Relaxed structures from a DFT study of these cases:
- an O vacancy near the interface of amorphous SiO2 on amorphous InGaZnO4
- an O vacancy with added 2 H near the interface of amorphous SiO2 on amorphous InGaZnO4

They can include metastable forms and reference structures, such as a clean host or a free molecule. Learned potentials proposed many of the starting structures, and made any amorphous part.

A periodic cell (Ga20H2In20O149Si35Zn20, charge +1, net moment 1 μB), relaxed in r2SCAN:
246
Lattice="11 0 0 0 11 0 0 0 26.3236" pbc="T T T"
Si 9.342 10.107 0.092
O 7.645 9.982 0.167
O 4.721 10.293 0.156
O 6.72 1.899 0.417
O 9.775 0.567 0.499
Zn 8.839 2.161 0.622
O 4.641 3.753 0.595
Zn 0.462 5.786 0.59
O 1.566 7.471 0.553
Ga 6.292 0.159 0.737
O 2.129 2.5 0.751
O 2.055 10.41 0.835
In 5.425 5.808 0.947
O 9.563 6.017 1.038
O 10.029 9.037 1.136
O 6.679 7.475 1.169
In 8.675 7.595 1.924
Ga 0.933 8.763 1.892
Zn 3.021 3.883 1.968
In 1.877 1.01 2.216
O 9.084 3.23 2.209
O 1.085 4.743 2.211
O 6.081 10.812 2.51
O 4.327 5.427 2.696
Zn 4.615 9.413 2.666
O 2.71 8.482 2.846
Ga 10.716 3.628 2.898
O 10.96 7.518 3.104
O 6.044 2.873 3.194
O 0.735 10.282 3.166
O 3.509 10.955 3.33
O 0.507 2.061 3.429
O 3.188 2.566 3.45
Zn 7.892 2.487 3.489
Zn 3.683 7.021 3.739
O 8.191 8.573 3.702
Ga 5.582 4.54 3.798
O 7.046 5.658 3.929
Zn 0.823 5.942 3.872
Zn 7.41 10.307 3.891
In 5.042 1.233 3.993
O 5.153 8.257 4.231
Ga 2.255 9.855 4.168
O 8.579 0.836 4.263
O 10.38 4.565 4.528
In 10.659 0.614 4.707
In 9.978 8.189 4.833
O 2.425 6.171 4.936
Zn 6.841 7.436 4.859
Ga 2.567 2.238 5.157
O 6.157 10.93 5.299
O 1.79 0.586 5.433
In 8.423 4.981 5.392
O 4.798 4.632 5.463
O 7.309 3.186 5.627
O 2.705 9.02 5.719
O 10.705 9.821 5.796
O 4.284 1.934 5.929
O 8.595 7.001 5.915
Zn 5.018 9.332 5.947
O 0.194 6.993 6.159
O 10.094 1.895 6.334
O 1.888 3.572 6.297
Zn 10.88 3.684 6.342
Ga 3.174 5.008 6.271
In 7.907 1.252 6.371
Ga 1.904 7.54 6.503
Ga 5.656 3.528 6.736
O 6.209 7.958 6.913
O 9.433 4.781 7.321
In 2.049 10.498 7.263
O 8.272 10.455 7.318
O 3.013 6.397 7.449
Ga 4.561 0.998 7.629
Ga 10.025 6.624 7.578
O 4.283 10.183 7.582
O 6.172 1.867 7.682
O 6.588 4.912 7.72
Zn 10.113 9.811 7.662
Ga 7.547 8.845 7.801
O 4.019 3.923 7.885
O 1.569 8.624 8.175
O 2.817 1.278 8.284
Zn 10.381 1.664 8.317
Zn 5.681 6.636 8.334
Ga 2.397 3.07 8.408
O 9.213 8.127 8.376
O 0.379 0.03 8.454
O 8.504 2.202 8.563
Ga 7.997 4.031 8.593
O 0.562 3.255 8.732
O 0.347 6.137 8.867
In 2.295 6.965 9.393
Ga 6.857 1.5 9.549
O 4.366 7.663 9.454
O 6.879 9.226 9.502
In 4.803 9.632 9.73
O 5.114 0.722 9.771
Zn 4.838 4.134 9.764
Ga 10.812 4.619 9.759
O 6.617 3.345 10.012
O 8.957 4.851 9.979
Zn 0.957 9.645 9.959
O 3.124 3.087 10.224
O 6.354 6.268 10.38
O 3.565 5.587 10.55
In 3.091 1.113 10.741
O 2.869 10.08 10.677
O 10.237 10.273 10.68
In 8.461 9.278 10.8
O 7.779 0.866 11.076
O 1.417 8.013 11.092
Ga 7.957 5.911 11.164
Ga 4.811 6.817 11.255
O 0.631 4.945 11.369
O 9.934 2.657 11.493
Ga 10.453 0.878 11.584
Zn 2.501 4.307 11.565
O 9.043 7.31 11.625
O 1.233 1.309 11.741
In 7.898 2.91 11.81
O 4.779 8.562 12.015
In 0.224 6.873 12.347
O 5.708 2.65 12.452
O 7.573 4.824 12.595
In 2.715 8.996 12.69
O 7.542 9.402 12.69
Zn 10.951 3.725 12.832
O 3.602 1.071 12.871
Zn 7.888 0.3 13.136
O 4.574 5.908 13.07
O 9.929 0.103 13.251
Si 5.056 1.476 13.43
O 2.485 4.329 13.451
O 2.188 7.017 13.47
Ga 5.769 9.193 13.524
O 5.929 0.138 13.595
O 10.345 5.456 13.614
Zn 8.536 7.935 13.571
O 10.432 8.435 13.586
In 1.732 1.467 13.836
O 8.146 2.147 13.842
In 5.89 4.418 13.798
O 1.343 10.254 13.803
Si 3.118 5.751 13.91
H 0.302 2.649 14.02
Si 10.758 9.941 14.064
O 6.683 7.819 14.479
O 4.066 9.234 14.5
O 5.067 2.599 14.623
Si 9.838 5.452 15.144
O 8.714 6.646 15.331
Si 8.538 2.565 15.369
O 9.229 4.014 15.421
O 6.434 5.287 15.505
O 3.503 5.695 15.489
Si 7.069 6.731 15.641
O 10.222 10.028 15.596
O 2.413 1.759 15.707
O 9.609 1.526 16.04
H 7.325 2.669 16.14
O 0.079 5.686 16.125
Si 4.039 9.605 16.105
O 5.286 10.613 16.295
O 7.795 10.756 16.531
Si 9.396 0.011 16.583
O 2.699 10.329 16.639
O 4.376 3.654 16.987
Si 3.622 5.078 16.991
Si 2.458 0.902 17.055
O 6.753 7.3 17.115
O 4.33 8.34 17.05
Si 6.42 0.117 17.315
O 6.176 1.693 17.56
O 2.12 4.921 17.6
Si 0.598 5.471 17.631
O 1.112 1.052 17.928
Si 5.329 7.398 17.905
Si 4.836 2.487 18.004
O 4.524 6.004 17.977
O 3.645 1.397 18.057
O 9.886 10.761 18.095
O 0.546 6.945 18.296
O 10.619 4.486 18.47
O 6.395 10.41 18.761
Si 10.898 0.721 18.921
O 10.037 2.046 19.274
O 5.209 3.131 19.437
O 5.722 7.976 19.374
O 2.547 7.982 19.667
Si 10.339 3.546 19.763
Si 1.058 7.346 19.759
Si 5.805 9.507 19.951
O 0.423 0.03 20.274
O 4.269 9.868 20.333
O 0.078 8.431 20.444
O 3.078 4.186 20.486
O 0.651 3.467 20.7
Si 4.642 3.908 20.714
O 9.109 4.098 20.687
O 1.12 6.022 20.677
O 5.315 5.369 20.929
Si 3.262 8.749 20.909
Si 1.686 4.597 21.162
Si 0.566 9.758 21.249
O 6.639 9.72 21.31
O 2.101 9.52 21.728
O 4.006 7.622 21.818
O 4.881 3.023 22.046
Si 5.008 6.396 22.141
Si 8.789 3.97 22.271
O 7.48 3.061 22.519
O 6.446 6.995 22.531
O 10.704 9.972 22.576
O 5.996 0.845 22.844
O 1.859 4.698 22.758
Si 6.66 10.369 22.816
O 8.889 8.079 22.861
Si 6.053 2.442 22.993
O 10.112 3.411 23.016
O 8.533 5.43 22.991
O 8.232 10.626 23.143
Si 7.869 6.898 23.247
O 4.352 5.522 23.368
Si 9.396 9.544 23.384
Si 2.9 5.03 23.936
O 5.983 9.414 23.91
O 5.751 2.88 24.53
Si 10.545 3.427 24.583
O 0.714 2.337 24.831
O 2.956 3.665 24.822
O 2.361 6.318 24.776
O 7.636 6.939 24.866
O 9.75 9.524 24.956
O 2.835 9.067 25.11
O 2.968 0.898 25.168
O 10.889 4.917 25.186
O 9.114 3.164 25.345
Si 2.218 2.345 25.453
In 8.713 5.264 25.676
Si 2.764 7.557 25.741
In 6.208 8.442 25.661
Si 3.134 10.454 25.938
Si 5.936 3.211 26.1
O 4.323 7.275 26.212
O 6.869 4.552 26.319

A periodic cell (Ga20H2In20O149Si35Zn20, charge +2), relaxed in r2SCAN:
246
Lattice="11 0 0 0 11 0 0 0 26.3236" pbc="T T T"
Si 9.323 10.108 0.102
O 7.629 9.982 0.174
O 4.7 10.285 0.199
O 6.717 1.904 0.428
O 9.754 0.567 0.528
Zn 8.829 2.169 0.638
O 4.64 3.758 0.602
Zn 0.458 5.789 0.58
O 1.56 7.471 0.551
Ga 6.285 0.164 0.738
O 2.131 2.505 0.755
O 2.029 10.403 0.838
In 5.423 5.81 0.931
O 9.555 6.012 1.034
O 10.016 9.042 1.148
O 6.666 7.482 1.18
In 8.663 7.59 1.922
Ga 0.934 8.776 1.875
Zn 3.031 3.886 1.963
In 1.875 1.018 2.212
O 9.087 3.228 2.23
O 1.089 4.751 2.21
O 6.09 10.826 2.518
Zn 4.612 9.425 2.626
O 4.342 5.44 2.697
O 2.717 8.49 2.839
Ga 10.723 3.642 2.905
O 10.971 7.527 3.1
O 6.056 2.89 3.199
O 0.738 10.288 3.174
O 3.512 10.966 3.317
O 0.515 2.075 3.435
Zn 7.9 2.507 3.525
O 3.198 2.577 3.453
Zn 3.696 7.031 3.724
O 8.198 8.572 3.715
Ga 5.596 4.559 3.797
Zn 0.844 5.956 3.853
Zn 7.417 10.31 3.886
In 5.048 1.245 3.978
O 7.061 5.678 3.96
O 5.16 8.279 4.22
Ga 2.268 9.859 4.156
O 8.587 0.836 4.278
O 10.384 4.585 4.535
In 10.676 0.617 4.7
In 9.998 8.201 4.824
O 2.438 6.186 4.934
Zn 6.846 7.452 4.865
Ga 2.585 2.247 5.16
O 6.166 10.934 5.294
O 1.804 0.597 5.436
In 8.428 5.003 5.428
O 4.81 4.635 5.463
O 7.338 3.188 5.619
O 2.725 9.035 5.715
O 10.719 9.832 5.801
O 4.304 1.938 5.928
Zn 5.017 9.339 5.93
O 8.625 7.03 5.959
O 0.213 7.021 6.164
O 10.125 1.902 6.336
O 1.907 3.578 6.309
Zn 10.901 3.702 6.319
Ga 3.19 5.016 6.268
In 7.927 1.258 6.376
Ga 1.93 7.547 6.484
Ga 5.673 3.532 6.731
O 6.22 7.959 6.892
O 9.47 4.792 7.338
In 2.073 10.511 7.257
O 8.283 10.458 7.32
O 3.035 6.41 7.44
Ga 4.59 0.996 7.622
Ga 10.036 6.654 7.574
O 4.316 10.18 7.573
O 6.198 1.871 7.675
O 6.63 4.929 7.681
Zn 10.125 9.827 7.654
Ga 7.557 8.845 7.786
O 4.047 3.931 7.894
O 1.597 8.649 8.18
O 2.849 1.274 8.287
Zn 10.412 1.684 8.308
Zn 5.687 6.625 8.319
Ga 2.429 3.065 8.413
O 9.231 8.155 8.414
O 0.391 0.041 8.465
O 8.541 2.204 8.547
Ga 8.012 4.036 8.597
O 0.596 3.256 8.759
O 0.363 6.171 8.862
In 2.317 6.978 9.379
O 4.391 7.652 9.449
Ga 6.892 1.501 9.539
O 6.901 9.203 9.496
Ga 10.818 4.649 9.724
In 4.829 9.616 9.726
O 5.162 0.703 9.763
Zn 4.875 4.125 9.779
Zn 0.995 9.653 9.949
O 6.666 3.351 9.967
O 8.972 4.839 9.995
O 3.165 3.074 10.23
O 6.345 6.214 10.39
O 3.549 5.586 10.531
In 8.532 9.209 10.738
O 2.889 10.093 10.682
O 10.294 10.267 10.712
In 3.177 1.117 10.79
O 7.873 0.872 11.046
O 1.423 8.023 11.085
Ga 7.942 5.862 11.198
Ga 4.809 6.776 11.269
O 0.617 4.945 11.355
Zn 2.501 4.305 11.534
Ga 10.479 0.874 11.625
O 9.931 2.647 11.608
O 9.049 7.268 11.625
O 1.263 1.361 11.787
In 7.857 2.903 11.846
O 4.778 8.52 12.014
O 5.737 2.566 12.342
In 0.216 6.88 12.338
O 7.534 4.804 12.64
O 7.572 9.394 12.621
In 2.724 8.979 12.693
Zn 0.028 3.751 12.836
O 3.648 1.032 12.898
Zn 7.907 0.263 13.11
O 4.504 5.787 13.059
O 9.932 0.103 13.278
Si 5.117 1.502 13.444
O 2.349 4.299 13.432
O 2.164 6.995 13.453
Ga 5.768 9.207 13.498
O 5.969 0.115 13.563
O 10.37 5.447 13.62
Zn 8.524 7.925 13.554
O 10.417 8.433 13.586
In 1.802 1.43 13.849
In 5.815 4.273 13.84
O 1.34 10.241 13.796
O 8.108 2.087 13.877
Si 3.055 5.705 13.909
H 0.24 2.602 14.004
Si 10.759 9.928 14.082
O 6.679 7.819 14.415
O 4.063 9.243 14.477
O 5.051 2.507 14.698
Si 9.817 5.445 15.139
O 8.676 6.624 15.293
Si 8.549 2.537 15.377
O 9.226 3.989 15.383
O 6.381 5.287 15.469
O 3.423 5.659 15.483
Si 7.024 6.721 15.592
O 10.231 10.019 15.615
O 2.27 1.871 15.744
O 9.623 1.514 16.058
O 0.03 5.691 16.146
Si 4.027 9.64 16.076
H 7.336 2.66 16.176
O 5.294 10.615 16.277
O 2.682 10.407 16.541
O 7.797 10.764 16.537
Si 9.399 10.995 16.606
O 4.356 3.694 17.02
Si 3.571 5.094 17.005
O 6.689 7.333 17.045
O 4.264 8.385 17.045
Si 2.417 0.942 17.055
Si 6.413 0.132 17.306
O 6.176 1.716 17.533
O 2.075 4.928 17.619
Si 0.553 5.479 17.653
Si 5.285 7.436 17.873
O 1.104 1.039 17.973
O 3.641 1.416 18.011
Si 4.835 2.51 17.992
O 4.47 6.051 17.958
O 9.882 10.75 18.118
O 0.505 6.953 18.314
O 10.574 4.486 18.482
O 6.372 10.45 18.762
Si 10.878 0.717 18.959
O 10.012 2.042 19.289
O 5.713 8.003 19.334
O 5.205 3.107 19.445
O 2.524 7.991 19.667
Si 10.313 3.545 19.779
Si 1.038 7.348 19.773
Si 5.788 9.524 19.94
O 0.402 0.031 20.31
O 4.251 9.875 20.322
O 3.066 4.168 20.478
O 0.064 8.429 20.473
O 0.634 3.465 20.701
Si 4.631 3.898 20.714
O 9.089 4.099 20.708
O 1.117 6.017 20.679
O 5.3 5.362 20.918
Si 3.252 8.752 20.906
Si 1.679 4.589 21.159
O 6.621 9.715 21.303
Si 0.559 9.754 21.277
O 2.098 9.518 21.741
O 4.009 7.625 21.802
O 4.869 3.025 22.053
Si 5.003 6.394 22.13
Si 8.777 3.963 22.291
O 7.467 3.059 22.541
O 6.446 6.984 22.52
O 10.705 9.967 22.609
O 5.984 0.841 22.837
O 1.857 4.686 22.756
Si 6.646 10.364 22.809
O 8.886 8.072 22.873
Si 6.037 2.436 22.998
O 10.102 3.398 23.028
O 8.528 5.42 23.031
O 8.219 10.616 23.139
Si 7.859 6.896 23.253
O 4.346 5.527 23.364
Si 9.385 9.54 23.393
Si 2.897 5.027 23.931
O 5.966 9.416 23.911
O 5.732 2.861 24.539
Si 10.546 3.416 24.59
O 0.715 2.329 24.84
O 2.957 3.666 24.825
O 2.354 6.313 24.775
O 7.617 6.944 24.872
O 9.73 9.529 24.969
O 2.83 9.067 25.113
O 2.97 0.896 25.184
O 10.885 4.912 25.186
O 9.12 3.157 25.365
Si 2.221 2.346 25.456
In 8.709 5.266 25.657
Si 2.758 7.553 25.736
In 6.199 8.443 25.658
Si 3.121 10.448 25.947
Si 5.931 3.21 26.1
O 4.317 7.276 26.21
O 6.867 4.55 26.309

A periodic cell (Ga20H2In20O149Si35Zn20, charge +2, net moment 2 μB), relaxed in r2SCAN:
246
Lattice="11 0 0 0 11 0 0 0 26.3236" pbc="T T T"
O 6.872 4.549 0.005
Si 9.33 10.109 0.101
O 7.633 9.993 0.185
O 4.682 10.295 0.235
O 6.715 1.906 0.429
O 9.781 0.564 0.51
Zn 8.845 2.16 0.594
O 4.634 3.763 0.591
Zn 0.46 5.794 0.582
O 1.567 7.473 0.566
Ga 6.284 0.166 0.749
O 2.081 2.516 0.741
O 2.003 10.401 0.831
In 5.439 5.817 0.943
O 9.564 6.011 1.057
O 10.021 9.042 1.147
O 6.704 7.474 1.178
Zn 3.027 3.907 1.922
Ga 0.916 8.794 1.881
In 8.69 7.595 1.961
In 1.845 1.025 2.192
O 9.153 3.176 2.215
O 1.095 4.769 2.225
O 6.084 10.855 2.534
Zn 4.577 9.455 2.615
O 4.344 5.457 2.695
Ga 10.745 3.651 2.929
O 2.656 8.515 2.862
O 10.921 7.553 3.119
O 6.088 2.929 3.211
O 0.705 10.341 3.17
O 3.48 10.985 3.297
O 3.226 2.598 3.384
Zn 7.912 2.469 3.455
O 0.608 2.136 3.564
Zn 3.668 7.05 3.704
Ga 5.591 4.585 3.811
O 8.178 8.592 3.751
In 5.019 1.285 3.923
Zn 0.814 5.988 3.861
O 7.07 5.693 3.963
Zn 7.362 10.323 3.953
O 5.14 8.292 4.178
Ga 2.233 9.902 4.177
O 8.566 0.845 4.295
O 10.359 4.602 4.542
In 10.65 0.624 4.728
O 2.418 6.206 4.926
Zn 6.816 7.46 4.853
In 9.97 8.225 4.864
Ga 2.475 2.286 5.041
O 6.068 10.993 5.327
O 1.821 0.598 5.437
In 8.416 5.002 5.43
O 4.816 4.711 5.478
O 7.285 3.216 5.708
O 2.736 9.05 5.719
O 4.257 2.035 5.831
O 10.807 9.824 5.812
Zn 4.964 9.315 5.909
O 8.619 7.026 6.006
O 0.2 7.018 6.17
O 10.091 1.917 6.343
O 1.874 3.592 6.259
Zn 10.876 3.707 6.332
Ga 3.161 5.024 6.253
In 7.886 1.284 6.403
Ga 1.916 7.564 6.475
Ga 5.632 3.557 6.742
O 6.195 7.958 6.868
O 8.315 10.389 7.111
Ga 4.547 0.976 7.348
In 2.033 10.514 7.269
O 9.424 4.785 7.366
O 3.024 6.424 7.431
Ga 10.004 6.661 7.571
O 4.318 10.183 7.59
O 6.094 1.846 7.747
Ga 7.544 8.857 7.734
Zn 10.127 9.832 7.654
O 6.555 4.914 7.781
O 3.992 3.941 7.863
O 2.897 1.26 8.249
O 1.573 8.648 8.176
Zn 10.368 1.683 8.312
Zn 5.654 6.65 8.292
Ga 2.414 3.028 8.386
O 9.202 8.168 8.441
O 0.371 0.056 8.48
O 8.464 2.169 8.547
Ga 7.981 4.011 8.61
O 0.582 3.248 8.73
O 0.332 6.177 8.862
In 2.31 6.985 9.363
O 4.391 7.686 9.441
O 6.921 9.352 9.421
Ga 6.816 1.499 9.611
Zn 4.853 4.112 9.712
Ga 10.821 4.641 9.709
In 4.831 9.659 9.713
O 8.969 4.751 10.034
Zn 0.989 9.652 9.965
O 5.194 0.674 10.096
O 6.622 3.35 10.05
O 3.139 3.056 10.21
O 6.409 6.334 10.383
O 3.598 5.581 10.488
In 8.536 9.144 10.68
O 2.866 10.082 10.688
O 10.278 10.24 10.735
In 3.173 1.103 10.791
O 7.919 0.961 11.096
O 1.448 7.991 11.084
Ga 7.97 5.873 11.172
Ga 4.829 6.804 11.218
O 0.646 4.944 11.327
Zn 2.538 4.323 11.501
Ga 10.483 0.838 11.645
O 9.1 7.25 11.597
O 10.016 2.644 11.66
O 1.277 1.309 11.829
In 7.948 2.942 11.871
O 4.778 8.509 12.019
In 0.227 6.872 12.327
O 5.716 2.624 12.47
O 7.561 4.837 12.631
O 7.561 9.367 12.566
In 2.737 8.957 12.682
Zn 0.147 3.766 12.838
O 3.651 0.995 12.933
O 4.487 5.782 13.036
Zn 7.934 0.25 13.07
O 9.961 0.085 13.311
Si 5.115 1.426 13.45
O 2.32 4.298 13.403
O 2.161 6.991 13.473
Zn 8.533 7.925 13.522
Ga 5.796 9.172 13.482
O 6.001 0.095 13.593
O 10.396 5.432 13.609
O 10.419 8.403 13.594
In 5.871 4.394 13.823
O 1.352 10.18 13.83
In 1.787 1.333 13.878
O 8.123 2.098 13.87
Si 3.045 5.695 13.899
H 0.24 2.594 13.989
Si 10.763 9.889 14.105
O 6.719 7.798 14.42
O 4.093 9.227 14.475
O 5.107 2.553 14.639
Si 9.858 5.428 15.135
O 8.72 6.604 15.313
Si 8.571 2.527 15.376
O 9.277 3.969 15.378
O 6.415 5.294 15.507
O 3.45 5.613 15.461
Si 7.08 6.727 15.618
O 10.231 9.976 15.635
O 2.286 1.84 15.742
O 9.647 1.484 16.033
O 0.087 5.668 16.126
Si 4.046 9.62 16.075
H 7.385 2.664 16.195
O 5.294 10.623 16.28
O 2.696 10.379 16.542
O 7.798 10.758 16.536
Si 9.402 10.979 16.605
O 4.371 3.649 16.982
Si 3.604 5.066 16.991
O 4.3 8.366 17.042
Si 2.422 0.913 17.059
O 6.736 7.344 17.065
Si 6.42 0.119 17.316
O 6.174 1.699 17.549
O 2.114 4.922 17.622
Si 0.588 5.466 17.643
O 4.524 6.018 17.928
Si 5.318 7.419 17.876
O 1.103 1.003 17.964
O 3.635 1.399 18.023
Si 4.832 2.488 18.003
O 9.871 10.741 18.123
O 0.52 6.941 18.3
O 10.606 4.472 18.464
O 6.382 10.419 18.762
Si 10.876 0.704 18.955
O 10.024 2.039 19.273
O 5.719 7.98 19.346
O 5.187 3.122 19.44
O 2.525 7.976 19.662
Si 10.327 3.54 19.765
Si 1.035 7.342 19.765
Si 5.79 9.505 19.947
O 0.394 0.031 20.315
O 4.25 9.86 20.313
O 3.066 4.191 20.495
O 0.061 8.43 20.454
O 0.641 3.461 20.698
Si 4.629 3.905 20.721
O 9.094 4.094 20.68
O 1.098 6.016 20.678
O 5.312 5.362 20.926
Si 3.248 8.741 20.9
Si 1.671 4.595 21.167
Si 0.555 9.747 21.273
O 6.612 9.709 21.315
O 2.095 9.511 21.731
O 3.999 7.616 21.803
O 4.87 3.02 22.051
Si 4.999 6.392 22.136
Si 8.775 3.968 22.264
O 7.47 3.056 22.516
O 6.43 6.999 22.537
O 10.708 9.952 22.61
O 5.986 0.843 22.843
O 1.842 4.701 22.765
Si 6.648 10.367 22.819
O 8.876 8.074 22.862
Si 6.045 2.439 22.994
O 10.104 3.417 23.006
O 8.519 5.427 22.982
O 8.224 10.62 23.133
Si 7.857 6.892 23.242
O 4.34 5.518 23.363
Si 9.382 9.536 23.391
Si 2.892 5.025 23.937
O 5.974 9.43 23.935
O 5.748 2.876 24.534
Si 10.536 3.431 24.57
O 0.699 2.333 24.811
O 2.949 3.655 24.818
O 2.368 6.306 24.798
O 7.63 6.929 24.864
O 9.717 9.513 24.969
O 2.837 9.064 25.122
O 2.956 0.894 25.19
O 10.883 4.917 25.186
O 9.103 3.172 25.332
Si 2.197 2.343 25.443
In 8.714 5.272 25.684
In 6.231 8.435 25.666
Si 2.767 7.553 25.754
Si 3.112 10.448 25.955
Si 5.932 3.215 26.1
O 4.33 7.285 26.229

A periodic cell (Ga20H2In20O149Si35Zn20), relaxed in r2SCAN:
246
Lattice="11 0 0 0 11 0 0 0 26.3236" pbc="T T T"
Si 9.321 10.09 0.109
O 4.741 10.302 0.095
O 7.627 9.974 0.182
O 6.719 1.896 0.411
O 9.761 0.561 0.459
O 1.551 7.479 0.542
Zn 8.837 2.159 0.631
O 4.636 3.749 0.582
Zn 0.451 5.786 0.598
Ga 6.284 0.161 0.742
O 2.143 2.503 0.743
O 2.088 10.428 0.828
In 5.41 5.802 0.94
O 9.548 6.026 1.015
O 6.654 7.471 1.165
O 10.01 9.04 1.169
In 8.649 7.581 1.924
Ga 0.93 8.737 1.915
Zn 3.009 3.88 1.984
In 1.903 1.008 2.219
O 9.06 3.235 2.209
O 1.073 4.736 2.204
O 6.077 10.789 2.507
O 4.321 5.408 2.69
Zn 4.633 9.386 2.707
O 2.722 8.465 2.845
Ga 10.703 3.617 2.889
O 10.968 7.49 3.103
O 6.028 2.848 3.175
O 0.751 10.261 3.155
O 3.526 10.938 3.335
O 0.474 2.029 3.367
O 3.166 2.547 3.455
Zn 7.887 2.497 3.519
O 8.186 8.56 3.693
Ga 5.584 4.518 3.791
Zn 3.681 7 3.751
O 7.046 5.635 3.916
Zn 0.82 5.918 3.902
Zn 7.425 10.297 3.887
In 5.057 1.211 4.015
O 5.156 8.223 4.25
Ga 2.264 9.848 4.17
O 8.584 0.825 4.259
O 10.381 4.547 4.519
In 10.668 0.605 4.688
In 9.977 8.171 4.825
O 2.436 6.14 4.938
Zn 6.848 7.411 4.872
Ga 2.593 2.219 5.185
O 6.172 10.893 5.294
O 1.793 0.569 5.419
In 8.417 4.965 5.41
O 4.803 4.594 5.456
O 7.329 3.155 5.581
O 2.704 9.005 5.715
O 10.671 9.818 5.775
O 4.298 1.902 5.935
O 8.595 6.983 5.881
Zn 5.043 9.312 5.969
O 0.209 6.98 6.142
O 10.131 1.884 6.316
O 1.904 3.562 6.299
Zn 10.903 3.677 6.337
Ga 3.193 4.992 6.287
In 7.949 1.243 6.381
Ga 1.915 7.531 6.516
Ga 5.675 3.516 6.744
O 6.231 7.941 6.928
O 9.476 4.772 7.304
In 2.075 10.491 7.267
O 3.032 6.39 7.447
O 8.262 10.462 7.385
O 6.202 1.852 7.646
O 6.651 4.918 7.646
Ga 10.065 6.603 7.581
O 4.289 10.162 7.583
Ga 4.586 0.977 7.674
Zn 10.121 9.803 7.655
Ga 7.568 8.821 7.828
O 4.052 3.92 7.899
O 1.586 8.614 8.171
O 2.829 1.275 8.268
Zn 10.42 1.661 8.314
O 9.25 8.111 8.323
O 0.393 0.015 8.435
Ga 2.43 3.06 8.441
Zn 5.711 6.615 8.363
O 8.545 2.2 8.514
Ga 8.017 4.03 8.596
O 0.591 3.248 8.749
O 0.39 6.119 8.855
In 2.318 6.959 9.404
Ga 6.903 1.477 9.509
O 4.379 7.644 9.466
O 6.887 9.14 9.532
O 5.139 0.706 9.71
Zn 4.876 4.115 9.834
Ga 10.819 4.617 9.76
In 4.817 9.608 9.753
O 6.675 3.335 9.925
O 8.974 4.908 9.945
Zn 0.98 9.657 9.964
O 3.16 3.079 10.239
O 6.327 6.183 10.382
O 3.551 5.578 10.573
O 2.888 10.101 10.691
O 10.289 10.297 10.707
In 3.161 1.126 10.829
In 8.435 9.443 10.845
O 7.81 0.761 10.997
O 1.425 8.022 11.085
Ga 7.953 5.901 11.192
Ga 4.816 6.782 11.298
O 0.616 4.943 11.379
O 9.862 2.656 11.478
Ga 10.484 0.912 11.607
Zn 2.48 4.291 11.579
O 9.014 7.337 11.627
O 1.252 1.395 11.753
In 7.808 2.857 11.815
O 4.792 8.556 12.012
O 5.719 2.567 12.287
In 0.204 6.897 12.33
O 7.545 4.792 12.598
In 2.717 8.999 12.703
O 7.568 9.435 12.74
Zn 10.866 3.735 12.818
O 3.618 1.106 12.925
O 4.586 5.875 13.085
Zn 7.89 0.311 13.25
O 9.932 0.128 13.26
O 2.193 7.002 13.444
Si 5.106 1.565 13.451
O 2.496 4.308 13.468
Ga 5.768 9.235 13.522
O 5.93 0.155 13.572
O 10.326 5.489 13.608
Zn 8.537 7.934 13.56
O 10.445 8.46 13.595
In 5.841 4.272 13.836
O 1.355 10.29 13.781
In 1.776 1.563 13.86
O 8.157 2.162 13.877
Si 3.125 5.74 13.908
H 0.26 2.676 13.989
Si 10.779 9.969 14.062
O 6.651 7.832 14.453
O 4.056 9.241 14.492
O 5.09 2.536 14.718
Si 9.819 5.49 15.136
O 8.685 6.673 15.316
Si 8.552 2.598 15.397
O 9.247 4.044 15.437
O 6.418 5.29 15.474
O 3.465 5.723 15.5
Si 7.027 6.735 15.601
O 10.253 10.065 15.604
O 2.141 1.842 15.811
O 9.628 1.561 16.071
O 0.052 5.751 16.125
Si 4.027 9.637 16.086
H 7.35 2.711 16.181
O 5.301 10.607 16.282
O 7.806 10.788 16.497
Si 9.409 0.039 16.582
O 2.69 10.388 16.582
O 4.338 3.699 17.03
Si 3.588 5.113 17.001
Si 2.403 0.928 17.082
O 6.71 7.323 17.075
O 4.283 8.383 17.06
Si 6.428 0.14 17.285
O 6.177 1.709 17.548
O 2.085 4.968 17.617
Si 0.565 5.514 17.626
Si 5.301 7.432 17.881
O 3.647 1.406 18.021
Si 4.83 2.501 17.975
O 4.485 6.05 17.984
O 1.15 0.967 18.098
O 9.858 10.773 18.107
O 0.51 6.983 18.309
O 10.582 4.525 18.465
O 6.424 10.428 18.737
Si 10.847 0.715 18.979
O 10.007 2.072 19.264
O 5.215 3.107 19.433
O 5.721 7.999 19.351
O 2.54 8.035 19.641
Si 10.312 3.572 19.747
Si 1.067 7.367 19.757
Si 5.824 9.529 19.921
O 4.293 9.902 20.316
O 0.254 0.042 20.384
O 3.065 4.12 20.486
O 0.088 8.424 20.487
O 0.622 3.491 20.686
Si 4.638 3.884 20.699
O 9.092 4.122 20.691
O 1.179 6.034 20.654
O 5.271 5.367 20.899
Si 3.271 8.791 20.879
Si 1.687 4.591 21.145
O 6.663 9.729 21.282
Si 0.553 9.755 21.296
O 2.119 9.582 21.695
O 3.999 7.647 21.786
O 4.898 3.02 22.042
Si 4.984 6.404 22.105
Si 8.787 3.969 22.274
O 7.492 3.045 22.52
O 6.435 6.977 22.488
O 1.845 4.7 22.744
O 10.76 9.886 22.677
O 6.02 0.834 22.843
Si 6.691 10.36 22.794
O 8.872 8.055 22.857
Si 6.062 2.432 22.99
O 10.114 3.416 23.016
O 8.514 5.417 23.014
O 8.268 10.612 23.117
Si 7.836 6.888 23.243
O 4.329 5.542 23.342
Si 9.397 9.502 23.408
Si 2.883 5.045 23.92
O 6.025 9.389 23.878
O 5.752 2.872 24.524
Si 10.545 3.429 24.585
O 0.718 2.344 24.828
O 2.952 3.683 24.811
O 2.344 6.336 24.755
O 7.589 6.931 24.857
O 9.7 9.457 24.987
O 2.973 0.912 25.144
O 2.83 9.077 25.097
O 10.886 4.921 25.182
O 9.117 3.162 25.347
Si 2.225 2.357 25.448
In 8.701 5.265 25.657
Si 2.749 7.567 25.731
In 6.185 8.454 25.661
Si 3.144 10.468 25.918
Si 5.935 3.207 26.095
O 4.306 7.273 26.202
O 6.864 4.55 26.31
